Relaxed structures from a DFT study of the aqueous cleavage of the Si-O bond of Si(OSiH3)2(OH)-OSiH3 (a cluster model of SiO2) by H2PO4⁻; 3 further explicit waters

They can include metastable forms and fragments. Learned potentials proposed many of the starting structures.

The reactants' complex (18 H, 11 O, 1 P and 4 Si atoms, charge -1, singlet), relaxed in B3LYP-D4 in a continuum of water:
34
pbc="F F F"
O -0.352 -0.225 -2.344
Si -1.214 0.898 -1.544
O -1.931 1.84 -2.658
Si -2.311 3.384 -3.087
O -0.265 1.864 -0.65
Si 0.714 2.213 0.621
O -2.358 0.207 -0.63
Si -2.906 -0.441 0.779
O 2.263 -2.003 -0.211
P 0.734 -2.341 0.131
O 0.756 -3.516 1.067
O 0.169 -1.032 0.849
O -0.063 -2.485 -1.143
O 2.427 -0.169 -2.158
O 1.915 -3.233 3.469
O 1.201 -0.616 3.253
H -0.277 -1.141 -1.91
H -3.461 3.863 -2.283
H -2.672 3.38 -4.522
H -1.148 4.277 -2.862
H 1.99 1.469 0.518
H 0.996 3.668 0.571
H 0.04 1.892 1.899
H -4.366 -0.18 0.828
H -2.268 0.205 1.947
H -2.686 -1.903 0.802
H 2.367 -1.297 -0.914
H 0.562 -0.85 1.754
H 1.465 -0.037 -2.319
H 2.751 0.687 -1.838
H 2.863 -3.414 3.377
H 1.528 -3.399 2.566
H 1.978 -0.039 3.204
H 1.559 -1.524 3.436

The products' complex (18 H, 11 O, 1 P and 4 Si atoms, charge -1, singlet), relaxed in B3LYP-D4 in a continuum of water:
34
pbc="F F F"
O 1.173 -0.262 0.962
Si 1.081 -0.184 -0.658
O 2.399 0.606 -1.165
Si 3.012 2.066 -1.629
O 1.004 -1.649 -1.334
Si 1.459 -3.232 -1.237
O -2.485 -1.36 0.246
Si -2.602 -2.265 -1.129
O -0.32 2.92 -0.106
P -1.247 1.816 -0.787
O -0.243 0.624 -1.179
O -2.221 1.249 0.225
O -1.799 2.392 -2.043
O -1.661 1.217 2.916
O 0.898 2.2 2.158
O -0.742 -1.353 2.359
H 0.456 -0.74 1.494
H 3.164 2.943 -0.444
H 2.105 2.705 -2.611
H 4.334 1.817 -2.246
H 2.934 -3.329 -1.351
H 1.022 -3.799 0.06
H 0.817 -3.956 -2.355
H -1.732 -3.454 -0.973
H -2.187 -1.486 -2.32
H -4 -2.73 -1.324
H 0.098 2.69 0.774
H -2.43 -0.357 0.195
H -1.919 1.275 1.964
H -0.795 1.668 2.932
H 1.693 2.702 2.39
H 1.205 1.316 1.851
H -1.084 -0.503 2.729
H -1.384 -1.548 1.637

An intermediate (18 H, 11 O, 1 P and 4 Si atoms, charge -1, singlet), relaxed in B3LYP-D4 in a continuum of water:
34
pbc="F F F"
O 0.358 -0.427 -1.693
Si 0.09 -1.088 -0.171
O 1.405 -1.421 0.835
Si 2.297 -2.819 0.923
O 0.107 -2.713 -0.802
Si -0.997 -3.915 -0.774
O -1.454 -1.262 0.426
Si -2.473 -0.321 1.311
O 0.075 0.639 0.463
P 1.013 1.577 1.239
O 1.708 0.724 2.388
O 2.2 1.987 0.286
O 0.32 2.75 1.842
O 1.433 2.021 -2.15
O -1.713 3.772 0.349
O -0.674 3.763 -2.181
H 0.422 -1.106 -2.38
H 2.964 -3.132 -0.361
H 1.492 -3.974 1.382
H 3.338 -2.539 1.944
H -0.384 -5.103 -1.424
H -1.389 -4.304 0.606
H -2.23 -3.565 -1.528
H -3.68 -1.145 1.568
H -1.88 0.067 2.613
H -2.889 0.898 0.574
H 1.804 -0.203 2.051
H 1.933 2.061 -0.708
H 1.007 1.129 -2.096
H 0.681 2.665 -2.193
H -0.994 3.403 0.921
H -2.419 3.109 0.384
H -0.415 4.677 -2.377
H -1.057 3.794 -1.267
